Relaxed crystal structures

LaSi (Pnma), relaxed in r2SCAN+rVV10:
{"group": "Pnma", "cell": {"a": 8.438, "b": 4.01, "c": 6.059}, "sites": [["La", "4c", 0.1797, 0.25, 0.1135], ["Si", "4c", 0.0318, 0.25, 0.6141]]}

LaAlSi2 (P-3m1), relaxed in r2SCAN+rVV10:
{"group": "P-3m1", "cell": {"a": 4.164, "c": 11.493}, "sites": [["La", "2c", 0, 0, 0.3165], ["Al", "2d", "1/3", "2/3", 0.9194], ["Si", "2d", "1/3", "2/3", 0.1414], ["Si", "2d", "1/3", "2/3", 0.5054]]}

CaLaSi4 (I-4m2), relaxed in r2SCAN+rVV10:
{"group": "I-4m2", "cell": {"a": 4.346, "c": 13.433}, "sites": [["La", "2a", 0, 0, 0], ["Ca", "2c", 0, 0.5, 0.25], ["Si", "4e", 0, 0, 0.4143], ["Si", "4f", 0, 0.5, 0.6645]]}

LaNiBe4 (P-6m2), relaxed in r2SCAN+rVV10:
{"group": "P-6m2", "cell": {"a": 4.914, "c": 3.771}, "sites": [["La", "1a", 0, 0, 0], ["Ni", "1c", "1/3", "2/3", 0], ["Be", "1e", "2/3", "1/3", 0], ["Be", "3k", 0.4989, 0.5011, 0.5]]}

LaRhBe4Si2 (P4/mmm), relaxed in r2SCAN+rVV10:
{"group": "P4/mmm", "cell": {"a": 4.009, "c": 7.218}, "sites": [["La", "1b", 0, 0, 0.5], ["Rh", "1a", 0, 0, 0], ["Be", "4i", 0, 0.5, 0.1601], ["Si", "2h", 0.5, 0.5, 0.3306]]}

LaBe2Si2 (I4/mmm), relaxed in r2SCAN+rVV10:
{"group": "I4/mmm", "cell": {"a": 4.054, "c": 9.731}, "sites": [["La", "2a", 0, 0, 0], ["Be", "4d", 0, 0.5, 0.25], ["Si", "4e", 0, 0, 0.3718]]}

LaThBeSi3 (Imm2), relaxed in r2SCAN+rVV10:
{"group": "Imm2", "cell": {"a": 4.25, "b": 4.131, "c": 13.74}, "sites": [["La", "2a", 0, 0, 0], ["Th", "2b", 0, 0.5, 0.2523], ["Si", "2a", 0, 0, 0.4207], ["Be", "2a", 0, 0, 0.5865], ["Si", "2b", 0, 0.5, 0.6642], ["Si", "2b", 0, 0.5, 0.8347]]}

La2Si3B (Imm2), relaxed in r2SCAN+rVV10:
{"group": "Imm2", "cell": {"a": 4.398, "b": 4.012, "c": 13.225}, "sites": [["La", "2a", 0, 0, 0], ["La", "2b", 0, 0.5, 0.2414], ["Si", "2a", 0, 0, 0.4231], ["B", "2a", 0, 0, 0.5781], ["Si", "2b", 0, 0.5, 0.6544], ["Si", "2b", 0, 0.5, 0.8322]]}

La2BeSi5 (Amm2), relaxed in r2SCAN+rVV10:
{"group": "Amm2", "cell": {"a": 4.119, "b": 4.321, "c": 17.055}, "sites": [["La", "2a", 0, 0, 0.103], ["La", "2b", 0.5, 0, 0.8955], ["Si", "2a", 0, 0, 0.4652], ["Si", "2b", 0.5, 0, 0.5358], ["Si", "2a", 0, 0, 0.318], ["Si", "2b", 0.5, 0, 0.6824], ["Be", "2a", 0, 0, 0.75], ["Si", "2b", 0.5, 0, 0.248]]}

La2CoBe3 (Pmm2), relaxed in r2SCAN+rVV10:
{"group": "Pmm2", "cell": {"a": 4.127, "b": 4.035, "c": 6.784}, "sites": [["La", "1a", 0, 0, 0], ["La", "1b", 0, 0.5, 0.4863], ["Co", "1c", 0.5, 0, 0.3169], ["Be", "1c", 0.5, 0, 0.6517], ["Be", "1d", 0.5, 0.5, 0.1633], ["Be", "1d", 0.5, 0.5, 0.8231]]}

LaBe2 (P6/mmm), relaxed in r2SCAN+rVV10:
{"group": "P6/mmm", "cell": {"a": 4.015, "c": 4.248}, "sites": [["La", "1a", 0, 0, 0], ["Be", "2d", "1/3", "2/3", 0.5]]}

LaThBeSi3 (Pmm2), relaxed in r2SCAN+rVV10:
{"group": "Pmm2", "cell": {"a": 4.375, "b": 4.008, "c": 6.869}, "sites": [["Th", "1a", 0, 0, 0], ["La", "1b", 0, 0.5, 0.5047], ["Be", "1c", 0.5, 0, 0.3295], ["Si", "1c", 0.5, 0, 0.6578], ["Si", "1d", 0.5, 0.5, 0.1799], ["Si", "1d", 0.5, 0.5, 0.8385]]}

La2AlSi3 (Imm2), relaxed in r2SCAN+rVV10:
{"group": "Imm2", "cell": {"a": 4.332, "b": 4.345, "c": 14.146}, "sites": [["La", "2a", 0, 0, 0], ["La", "2b", 0, 0.5, 0.259], ["Si", "2a", 0, 0, 0.4171], ["Al", "2a", 0, 0, 0.5886], ["Si", "2b", 0, 0.5, 0.6734], ["Si", "2b", 0, 0.5, 0.8395]]}

LaThBeSi3 (Fmmm), relaxed in r2SCAN+rVV10:
{"group": "Fmmm", "cell": {"a": 7.986, "b": 13.778, "c": 8.744}, "sites": [["La", "8i", 0, 0, 0.2475], ["Th", "8f", 0.25, 0.25, 0.25], ["Be", "8h", 0, 0.3331, 0], ["Si", "8h", 0, 0.1741, 0], ["Si", "16o", 0.2591, 0.0875, 0]]}

LaThBeSi3 (C2221), relaxed in r2SCAN+rVV10:
{"group": "C222_1", "cell": {"a": 5.902, "b": 13.784, "c": 5.906}, "sites": [["La", "4a", 0.7547, 0, 0], ["Th", "4b", 0, 0.7504, 0.25], ["Be", "4b", 0, 0.3341, 0.25], ["Si", "4b", 0, 0.1734, 0.25], ["Si", "8c", 0.2611, 0.0872, 0.9912]]}
